Relaxed crystal structures

PuFe2Si2 (C2/m), relaxed in r2SCAN:
{"group": "C2/m", "cell": {"a": 5.659, "b": 5.587, "c": 5.659, "beta": 118.19}, "sites": [["Pu", "2a", 0, 0, 0], ["Fe", "4h", 0, 0.2319, 0.5], ["Si", "4i", 0.3882, 0, 0.7553]]}

VFe2B2 (Pmm2), relaxed in r2SCAN:
{"group": "Pmm2", "cell": {"a": 2.967, "b": 2.941, "c": 10.654}, "sites": [["V", "1a", 0, 0, 0], ["V", "1b", 0, 0.5, 0.2343], ["Fe", "1a", 0, 0, 0.463], ["Fe", "1d", 0.5, 0.5, 0.6048], ["Fe", "1a", 0, 0, 0.7325], ["Fe", "1d", 0.5, 0.5, 0.8597], ["B", "1d", 0.5, 0.5, 0.0687], ["B", "1c", 0.5, 0, 0.1542], ["B", "1c", 0.5, 0, 0.3172], ["B", "1d", 0.5, 0.5, 0.4038]]}

VFe2B2 (Pmmn), relaxed in r2SCAN:
{"group": "Pmmn", "origin": 2, "cell": {"a": 2.975, "b": 2.942, "c": 21.341}, "sites": [["V", "2a", 0.25, 0.25, 0.0384], ["V", "2b", 0.25, 0.75, 0.1543], ["Fe", "2a", 0.25, 0.25, 0.2684], ["Fe", "2a", 0.25, 0.25, 0.6604], ["Fe", "2a", 0.25, 0.25, 0.403], ["Fe", "2a", 0.25, 0.25, 0.5323], ["B", "2a", 0.25, 0.25, 0.9295], ["B", "2b", 0.25, 0.75, 0.8855], ["B", "2b", 0.25, 0.75, 0.8043], ["B", "2a", 0.25, 0.25, 0.7609]]}

VFe2B2 (Pmmn), relaxed in PBE:
{"group": "Pmmn", "origin": 2, "cell": {"a": 2.97, "b": 2.947, "c": 21.331}, "sites": [["V", "2a", 0.25, 0.25, 0.0385], ["V", "2b", 0.25, 0.75, 0.1555], ["Fe", "2a", 0.25, 0.25, 0.2688], ["Fe", "2a", 0.25, 0.25, 0.6595], ["Fe", "2a", 0.25, 0.25, 0.403], ["Fe", "2a", 0.25, 0.25, 0.5322], ["B", "2a", 0.25, 0.25, 0.9289], ["B", "2b", 0.25, 0.75, 0.8848], ["B", "2b", 0.25, 0.75, 0.8032], ["B", "2a", 0.25, 0.25, 0.7592]]}

TiFe2B2 (Pmm2), relaxed in r2SCAN:
{"group": "Pmm2", "cell": {"a": 3.127, "b": 2.989, "c": 21.269}, "sites": [["Ti", "1a", 0, 0, 0], ["Ti", "1b", 0, 0.5, 0.1221], ["Ti", "1a", 0, 0, 0.246], ["Ti", "1b", 0, 0.5, 0.3705], ["Fe", "1a", 0, 0, 0.4844], ["Fe", "1d", 0.5, 0.5, 0.5544], ["Fe", "1a", 0, 0, 0.6168], ["Fe", "1d", 0.5, 0.5, 0.6799], ["Fe", "1a", 0, 0, 0.7417], ["Fe", "1d", 0.5, 0.5, 0.8041], ["Fe", "1a", 0, 0, 0.8668], ["Fe", "1d", 0.5, 0.5, 0.9286], ["B", "1d", 0.5, 0.5, 0.0385], ["B", "1c", 0.5, 0, 0.0807], ["B", "1c", 0.5, 0, 0.1636], ["B", "1d", 0.5, 0.5, 0.205], ["B", "1d", 0.5, 0.5, 0.2876], ["B", "1c", 0.5, 0, 0.329], ["B", "1c", 0.5, 0, 0.4116], ["B", "1d", 0.5, 0.5, 0.4545]]}
